Relaxed structures: HfPdAs

Films of HfPdAs with (10-10) faces were cut to different thicknesses. Each has the bulk's composition, and bare surfaces. The in-plane lattice was held at the bulk's, and all atoms relaxed.

The (10-10) surface of HfPdAs (P-62m), 5.7 Å film, relaxed in r2SCAN:
9
Lattice="6.6963 0 0 0 3.9348 0 0 0 17.6551" pbc="T T F"
Hf 2.001 0 6.741
As 6.668 1.967 6.841
Pd 4.059 1.967 7.13
As 3.566 0 8.828
Hf 6.18 0 8.828
Pd 1.629 1.967 8.828
Pd 4.059 1.967 10.525
As 6.668 1.967 10.814
Hf 2.001 0 10.914

The (10-10) surface of HfPdAs (P-62m), 5.7 Å film, relaxed in PBEsol:
9
Lattice="6.6391 0 0 0 3.9144 0 0 0 17.6551" pbc="T T F"
Hf 1.927 0 6.751
As 6.612 1.957 6.852
Pd 4.093 1.957 7.261
As 3.503 0 8.828
Hf 6.122 0 8.828
Pd 1.625 1.957 8.828
Pd 4.093 1.957 10.394
As 6.612 1.957 10.804
Hf 1.927 0 10.904

The (10-10) surface of HfPdAs (P-62m), 11.5 Å film, relaxed in r2SCAN:
18
Lattice="6.6963 0 0 0 3.9348 0 0 0 23.4048" pbc="T T F"
Hf 1.981 0 6.664
As 6.671 1.967 6.798
Pd 4.034 1.967 7.159
Hf 6.121 0 8.708
As 3.458 0 8.837
Pd 1.615 1.967 8.865
Pd 4.238 1.967 10.338
As 0.003 1.967 10.719
Hf 2.013 0 11.163
Hf 5.361 0 12.242
As 3.351 1.967 12.686
Pd 0.89 1.967 13.067
Pd 4.963 1.967 14.54
As 0.11 0 14.568
Hf 2.772 0 14.697
Pd 0.686 1.967 16.246
As 3.323 1.967 16.607
Hf 5.33 0 16.741

The (10-10) surface of HfPdAs (P-62m), 11.5 Å film, relaxed in PBEsol:
18
Lattice="6.6391 0 0 0 3.9144 0 0 0 23.4048" pbc="T T F"
Hf 1.91 0 6.726
As 6.615 1.957 6.828
Pd 4.103 1.957 7.32
Hf 6.069 0 8.738
As 3.406 0 8.861
Pd 1.604 1.957 8.873
Pd 4.19 1.957 10.34
As 0.001 1.957 10.728
Hf 1.979 0 11.173
Hf 5.299 0 12.232
As 3.321 1.957 12.676
Pd 0.871 1.957 13.064
As 0.087 0 14.544
Pd 4.923 1.957 14.532
Hf 2.749 0 14.666
Pd 0.783 1.957 16.085
As 3.295 1.957 16.577
Hf 5.229 0 16.679

The (10-10) surface of HfPdAs (P-62m), 17.2 Å film, relaxed in r2SCAN:
27
Lattice="6.6963 0 0 0 3.9348 0 0 0 29.1544" pbc="T T F"
Hf 1.972 0 6.65
As 6.663 1.967 6.767
Pd 4.046 1.967 7.16
Hf 6.127 0 8.687
As 3.465 0 8.819
Pd 1.609 1.967 8.826
Pd 4.254 1.967 10.319
As 0.013 1.967 10.699
Hf 2.02 0 11.123
Hf 5.336 0 12.227
As 3.339 1.967 12.652
Pd 0.868 1.967 13.04
As 0.011 0 14.577
Hf 2.693 0 14.577
Pd 4.92 1.967 14.577
Pd 0.868 1.967 16.114
As 3.339 1.967 16.502
Hf 5.336 0 16.927
Hf 2.02 0 18.032
As 0.013 1.967 18.455
Pd 4.254 1.967 18.835
As 3.465 0 20.336
Pd 1.609 1.967 20.329
Hf 6.127 0 20.468
Pd 4.046 1.967 21.994
As 6.663 1.967 22.388
Hf 1.972 0 22.504

The (10-10) surface of HfPdAs (P-62m), 17.2 Å film, relaxed in PBEsol:
27
Lattice="6.6391 0 0 0 3.9144 0 0 0 29.1544" pbc="T T F"
Hf 1.905 0 6.727
As 6.609 1.957 6.825
Pd 4.101 1.957 7.331
Hf 6.077 0 8.742
As 3.413 0 8.866
Pd 1.608 1.957 8.861
Pd 4.209 1.957 10.347
As 0.015 1.957 10.733
Hf 1.987 0 11.163
Hf 5.285 0 12.236
As 3.308 1.957 12.668
Pd 0.853 1.957 13.069
Hf 2.679 0 14.577
As 6.638 0 14.577
Pd 4.89 1.957 14.577
Pd 0.853 1.957 16.085
As 3.308 1.957 16.487
Hf 5.285 0 16.918
Hf 1.987 0 17.992
As 0.015 1.957 18.422
Pd 4.209 1.957 18.808
As 3.413 0 20.288
Pd 1.608 1.957 20.294
Hf 6.077 0 20.412
Pd 4.101 1.957 21.824
As 6.609 1.957 22.329
Hf 1.905 0 22.428

The (10-10) surface of HfPdAs (P-62m), 23.0 Å film, relaxed in r2SCAN:
36
Lattice="6.6963 0 0 0 3.9348 0 0 0 34.9041" pbc="T T F"
Hf 1.986 0 6.611
As 6.662 1.967 6.744
Pd 4.017 1.967 7.104
Hf 6.127 0 8.661
As 3.465 0 8.794
Pd 1.61 1.967 8.805
Pd 4.254 1.967 10.289
As 0.013 1.967 10.674
Hf 2.024 0 11.1
Hf 5.34 0 12.192
As 3.335 1.967 12.624
Pd 0.866 1.967 13.017
Pd 4.922 1.967 14.531
As 0.004 0 14.562
Hf 2.693 0 14.562
Pd 0.896 1.967 16.101
As 3.356 1.967 16.48
Hf 5.348 0 16.878
Hf 2 0 18.026
As 0.008 1.967 18.424
Pd 4.244 1.967 18.803
As 3.352 0 20.342
Hf 6.041 0 20.342
Pd 1.574 1.967 20.373
Pd 4.214 1.967 21.887
As 6.683 1.967 22.28
Hf 1.992 0 22.712
Hf 5.372 0 23.804
As 3.362 1.967 24.23
Pd 0.906 1.967 24.615
As 0.117 0 26.11
Pd 4.958 1.967 26.099
Hf 2.779 0 26.243
Pd 0.668 1.967 27.8
As 3.314 1.967 28.16
Hf 5.334 0 28.293

The (10-10) surface of HfPdAs (P-62m), 23.0 Å film, relaxed in PBEsol:
36
Lattice="6.6391 0 0 0 3.9144 0 0 0 34.9041" pbc="T T F"
Hf 1.91 0 6.726
As 6.611 1.957 6.821
Pd 4.103 1.957 7.331
Hf 6.08 0 8.735
As 3.416 0 8.869
Pd 1.609 1.957 8.859
Pd 4.211 1.957 10.345
As 0.018 1.957 10.73
Hf 1.988 0 11.162
Hf 5.291 0 12.232
As 3.305 1.957 12.666
Pd 0.852 1.957 13.07
Hf 2.68 0 14.587
As 6.635 0 14.584
Pd 4.891 1.957 14.56
Pd 0.868 1.957 16.095
As 3.318 1.957 16.491
Hf 5.287 0 16.9
Hf 1.967 0 18.005
As 6.637 1.957 18.413
Pd 4.188 1.957 18.809
As 3.315 0 20.32
Hf 5.999 0 20.318
Pd 1.571 1.957 20.344
Pd 4.171 1.957 21.834
As 6.624 1.957 22.239
Hf 1.971 0 22.672
Hf 5.307 0 23.742
As 3.337 1.957 24.175
Pd 0.892 1.957 24.559
As 0.097 0 26.036
Pd 4.929 1.957 26.045
Hf 2.761 0 26.169
Pd 0.783 1.957 27.573
As 3.291 1.957 28.083
Hf 5.229 0 28.178
